Relaxed structures from a DFT study of gaseous 4-FC6H4NH2; name: 4-fluoroaniline

They can include metastable forms and fragments. An ion may have rearranged or come apart. Learned potentials proposed many of the starting structures.

The neutral form of the molecule with SMILES Nc1ccc(F)cc1 (6 C, 1 F, 6 H and 1 N atoms, singlet), relaxed in ωB97X-D3(BJ):
14
pbc="F F F"
N 2.336 0.215 0.002
C 0.94 0.086 0.002
C 0.117 1.222 -0.039
C -1.271 1.103 0.015
C -1.838 -0.162 0.11
F -3.187 -0.283 0.162
C -1.05 -1.306 0.154
C 0.337 -1.177 0.1
H 2.836 -0.598 -0.326
H 2.684 1.061 -0.421
H 0.571 2.215 -0.109
H -1.916 1.983 -0.018
H -1.525 -2.287 0.23
H 0.965 -2.073 0.138

The cation of the molecule with SMILES Nc1ccc(F)cc1 (6 C, 1 F, 6 H and 1 N atoms, charge +1, doublet), relaxed in ωB97X-D3(BJ):
14
pbc="F F F"
N 2.25 0.193 -0.169
C 0.93 0.08 -0.07
C 0.102 1.257 -0.088
C -1.259 1.137 0.015
C -1.821 -0.157 0.137
F -3.124 -0.269 0.236
C -1.035 -1.334 0.158
C 0.326 -1.22 0.056
H 2.852 -0.62 -0.159
H 2.697 1.097 -0.259
H 0.569 2.241 -0.184
H -1.919 2.007 0.005
H -1.53 -2.303 0.255
H 0.962 -2.109 0.068

The neutral form of the molecule with SMILES [NH]c1ccc(F)cc1 (6 C, 1 F, 5 H and 1 N atoms, doublet), relaxed in ωB97X-D3(BJ):
13
pbc="F F F"
N 2.126 -1.355 0.008
C 1.003 -0.637 0.003
C -0.248 -1.339 -0.076
C -1.452 -0.661 -0.084
C -1.438 0.739 -0.013
F -2.608 1.4 -0.022
C -0.25 1.476 0.065
C 0.955 0.798 0.073
H 2.932 -0.728 0.067
H -0.21 -2.429 -0.128
H -2.409 -1.184 -0.145
H -0.299 2.566 0.117
H 1.896 1.353 0.134

The cation of the molecule with SMILES [NH]c1ccc(F)cc1 (6 C, 1 F, 5 H and 1 N atoms, charge +1, singlet), relaxed in ωB97X-D3(BJ):
13
pbc="F F F"
N 2.347 0.726 0.144
C 1.122 0.361 0.076
C 0.854 -0.937 -0.563
C -0.419 -1.409 -0.681
C -1.465 -0.601 -0.165
F -2.677 -1.042 -0.272
C -1.284 0.668 0.465
C -0.018 1.143 0.586
H 2.47 1.637 0.599
H 1.721 -1.494 -0.932
H -0.665 -2.367 -1.144
H -2.164 1.206 0.828
H 0.179 2.11 1.06

The anion of the molecule with SMILES [NH]c1ccc(F)cc1 (6 C, 1 F, 5 H and 1 N atoms, charge -1, singlet), relaxed in ωB97X-D3(BJ):
13
pbc="F F F"
N 2.32 -1.079 0.219
C 1.117 -0.52 0.107
C -0.143 -1.223 -0.003
C -1.369 -0.569 -0.118
C -1.418 0.82 -0.136
F -2.639 1.47 -0.256
C -0.241 1.565 -0.035
C 0.984 0.922 0.084
H 2.205 -2.093 0.214
H -0.124 -2.32 0.007
H -2.301 -1.141 -0.197
H -0.297 2.66 -0.05
H 1.905 1.507 0.164
